Relaxed structures: Im-3m Nb(110) on I-4 ZnGa2Se4(100)

15 cells of Nb(110) on 2 of ZnGa2Se4(100), with [1-13] along [010]; the film is strained by +4.9% and −0.3% in the plane and −3.3% along its normal. The learned potential PET-MAD placed the film on the substrate, for up to three pairs of terminations. DFT then relaxed up to 6 Å on each side of the interface, with the rest of the substrate held and the rest of the film rigid, and the same atoms of each slab alone.

The interface (Ga28Nb75Se56Zn14), relaxed in r2SCAN+rVV10:
173
Lattice="5.5327 0 0 0 21.7525 0 0 0 43.2" pbc="T T F"
Se 1.448 1.269 6.685
Se 1.448 12.146 6.685
Se 4.108 4.161 6.787
Se 4.108 15.038 6.787
Ga 2.735 2.649 8.034
Ga 2.735 13.525 8.034
Zn 0.331 0.429 8.523
Zn 0.331 11.305 8.523
Ga 5.198 5.013 8.614
Ga 5.198 15.889 8.614
Se 4.11 6.917 9.553
Se 1.465 9.426 9.598
Se 4.11 17.793 9.553
Se 1.465 20.302 9.598
Se 1.405 3.945 9.743
Se 1.405 14.821 9.743
Se 4.124 1.496 9.754
Se 4.124 12.372 9.754
Ga 2.786 10.86 11.049
Ga 2.786 21.737 11.049
Zn 2.758 5.484 11.065
Ga 0.014 8.172 11.067
Zn 2.758 16.36 11.065
Ga 0.014 19.049 11.067
Se 1.337 1.426 12.365
Se 4.229 4.01 12.392
Se 1.337 12.303 12.365
Se 4.229 14.886 12.392
Se 1.437 6.887 12.537
Se 4.061 9.427 12.503
Se 1.437 17.764 12.537
Se 4.061 20.303 12.503
Zn 0 0 13.832
Ga 2.766 2.719 13.832
Ga 0 5.438 13.832
Zn 0 10.876 13.832
Ga 2.766 13.595 13.832
Ga 0 16.314 13.832
Se 4.096 6.887 15.127
Se 4.096 17.764 15.127
Se 1.472 9.427 15.162
Se 1.472 20.303 15.162
Se 4.204 1.449 15.304
Se 1.295 3.989 15.27
Se 4.204 12.325 15.304
Se 1.295 14.865 15.27
Ga 2.766 0 16.599
Zn 2.766 5.438 16.599
Ga 0 8.157 16.599
Ga 2.766 10.876 16.599
Zn 2.766 16.314 16.599
Ga 0 19.034 16.599
Se 1.329 1.449 17.894
Se 4.238 3.989 17.928
Se 1.329 12.325 17.894
Se 4.238 14.865 17.928
Se 4.061 9.427 18.036
Se 4.061 20.303 18.036
Se 1.437 6.887 18.07
Se 1.437 17.764 18.07
Zn 0 0 19.365
Ga 2.766 2.719 19.365
Ga 0 5.438 19.365
Zn 0 10.876 19.365
Ga 2.766 13.595 19.365
Ga 0 16.314 19.365
Se 4.109 6.954 20.615
Se 1.456 9.341 20.598
Se 4.122 17.799 20.701
Se 1.466 20.219 20.7
Se 4.191 1.436 20.84
Se 1.282 4.013 20.807
Se 4.222 12.304 20.809
Se 1.326 14.889 20.801
Zn 2.635 5.637 22.045
Ga 2.758 10.778 21.992
Ga 5.524 8.203 22.139
Ga 2.839 21.616 22.108
Zn 2.697 16.41 22.188
Ga 0.03 19 22.245
Se 1.18 1.273 23.182
Se 4.501 15.058 23.22
Se 4.172 4.366 23.422
Se 1.428 12.109 23.386
Se 4.191 9.597 23.532
Se 1.26 6.89 23.715
Se 4.193 20.345 23.701
Se 1.331 17.73 23.847
Ga 3.191 13.348 24.2
Ga 2.592 2.853 24.258
Ga 4.629 6.101 25.229
Ga 4.948 16.447 25.178
Zn 0.725 21.615 25.186
Zn 2.973 8.22 25.261
Se 3.665 1.228 25.709
Se 2.041 14.901 25.716
Se 0.886 3.76 25.812
Se 4.755 12.21 25.794
Nb 2.82 18.97 27.427
Nb 5.391 1.599 27.546
Nb 1.796 5.889 27.509
Nb 4.279 7.37 27.536
Nb 3.781 10.253 27.531
Nb 3.257 16.23 27.543
Nb 0.289 17.613 27.542
Nb 5.37 20.361 27.55
Nb 2.497 2.931 27.603
Nb 1.31 8.812 27.58
Nb 0.935 11.637 27.639
Nb 3.233 13.242 27.577
Nb 0.318 14.559 27.563
Nb 2.415 21.709 27.556
Nb 4.794 4.508 27.685
Nb 1.075 0.791 29.809
Nb 3.711 2.238 29.837
Nb 0.728 3.725 29.825
Nb 3.244 5.207 29.814
Nb 0.314 6.646 29.789
Nb 2.816 8.101 29.777
Nb 5.364 9.529 29.772
Nb 2.431 10.971 29.816
Nb 4.974 12.431 29.794
Nb 1.981 13.924 29.822
Nb 4.616 15.378 29.802
Nb 1.704 16.833 29.787
Nb 4.318 18.264 29.761
Nb 1.366 19.669 29.767
Nb 3.981 21.087 29.789
Nb 2.482 0.105 32.029
Nb 5.064 1.556 32.029
Nb 2.113 3.006 32.029
Nb 4.695 4.456 32.029
Nb 1.744 5.906 32.029
Nb 4.326 7.356 32.029
Nb 1.375 8.806 32.029
Nb 3.957 10.257 32.029
Nb 1.006 11.707 32.029
Nb 3.588 13.157 32.029
Nb 0.637 14.607 32.029
Nb 3.219 16.057 32.029
Nb 0.269 17.507 32.029
Nb 2.85 18.958 32.029
Nb 5.432 20.408 32.029
Nb 1.004 0.831 34.309
Nb 3.586 2.281 34.309
Nb 0.635 3.731 34.309
Nb 3.217 5.181 34.309
Nb 0.266 6.631 34.309
Nb 2.848 8.081 34.309
Nb 5.43 9.532 34.309
Nb 2.479 10.982 34.309
Nb 5.061 12.432 34.309
Nb 2.11 13.882 34.309
Nb 4.692 15.332 34.309
Nb 1.742 16.782 34.309
Nb 4.323 18.233 34.309
Nb 1.373 19.683 34.309
Nb 3.954 21.133 34.309
Nb 2.477 0.111 36.465
Nb 5.059 1.561 36.465
Nb 2.108 3.011 36.465
Nb 4.69 4.461 36.465
Nb 1.739 5.912 36.465
Nb 4.321 7.362 36.465
Nb 1.37 8.812 36.465
Nb 3.952 10.262 36.465
Nb 1.002 11.712 36.465
Nb 3.583 13.162 36.465
Nb 0.633 14.613 36.465
Nb 3.215 16.063 36.465
Nb 0.264 17.513 36.465
Nb 2.846 18.963 36.465
Nb 5.428 20.413 36.465

The strained slab of Im-3m Nb(110) alone (Nb75), relaxed in r2SCAN+rVV10:
75
Lattice="5.5327 0 0 0 21.7525 0 0 0 22.4" pbc="T T F"
Nb 2.477 0.114 6.764
Nb 5.058 1.565 6.764
Nb 2.111 3.015 6.764
Nb 4.695 4.467 6.764
Nb 1.74 5.913 6.765
Nb 4.322 7.363 6.767
Nb 1.375 8.816 6.766
Nb 3.959 10.267 6.764
Nb 1.004 11.712 6.763
Nb 3.586 13.163 6.765
Nb 0.636 14.615 6.766
Nb 3.217 16.066 6.765
Nb 0.267 17.518 6.765
Nb 2.848 18.963 6.767
Nb 5.429 20.417 6.765
Nb 1.008 0.833 8.919
Nb 3.59 2.284 8.92
Nb 0.64 3.733 8.92
Nb 3.221 5.184 8.92
Nb 0.27 6.633 8.921
Nb 2.853 8.083 8.921
Nb 5.436 9.534 8.92
Nb 2.485 10.984 8.92
Nb 5.066 12.433 8.92
Nb 2.115 13.883 8.92
Nb 4.697 15.334 8.92
Nb 1.747 16.785 8.921
Nb 4.329 18.235 8.921
Nb 1.378 19.685 8.92
Nb 3.959 21.136 8.921
Nb 2.486 0.102 11.201
Nb 5.068 1.552 11.201
Nb 2.118 3.002 11.201
Nb 4.7 4.452 11.201
Nb 1.749 5.902 11.201
Nb 4.331 7.352 11.201
Nb 1.38 8.803 11.201
Nb 3.962 10.253 11.201
Nb 1.011 11.703 11.201
Nb 3.593 13.153 11.201
Nb 0.642 14.603 11.201
Nb 3.224 16.053 11.201
Nb 0.273 17.503 11.201
Nb 2.855 18.954 11.201
Nb 5.437 20.404 11.201
Nb 1.009 0.827 13.482
Nb 3.591 2.277 13.482
Nb 0.64 3.727 13.482
Nb 3.222 5.177 13.482
Nb 0.271 6.627 13.482
Nb 2.853 8.078 13.482
Nb 5.435 9.528 13.482
Nb 2.484 10.978 13.482
Nb 5.066 12.428 13.482
Nb 2.115 13.878 13.482
Nb 4.697 15.328 13.482
Nb 1.746 16.779 13.482
Nb 4.328 18.229 13.482
Nb 1.377 19.679 13.482
Nb 3.959 21.129 13.482
Nb 2.482 0.107 15.637
Nb 5.064 1.557 15.637
Nb 2.113 3.007 15.637
Nb 4.695 4.457 15.637
Nb 1.744 5.908 15.637
Nb 4.326 7.358 15.637
Nb 1.375 8.808 15.637
Nb 3.957 10.258 15.637
Nb 1.006 11.708 15.637
Nb 3.588 13.158 15.637
Nb 0.637 14.609 15.637
Nb 3.22 16.059 15.637
Nb 0.269 17.509 15.637
Nb 2.851 18.959 15.637
Nb 5.433 20.409 15.637
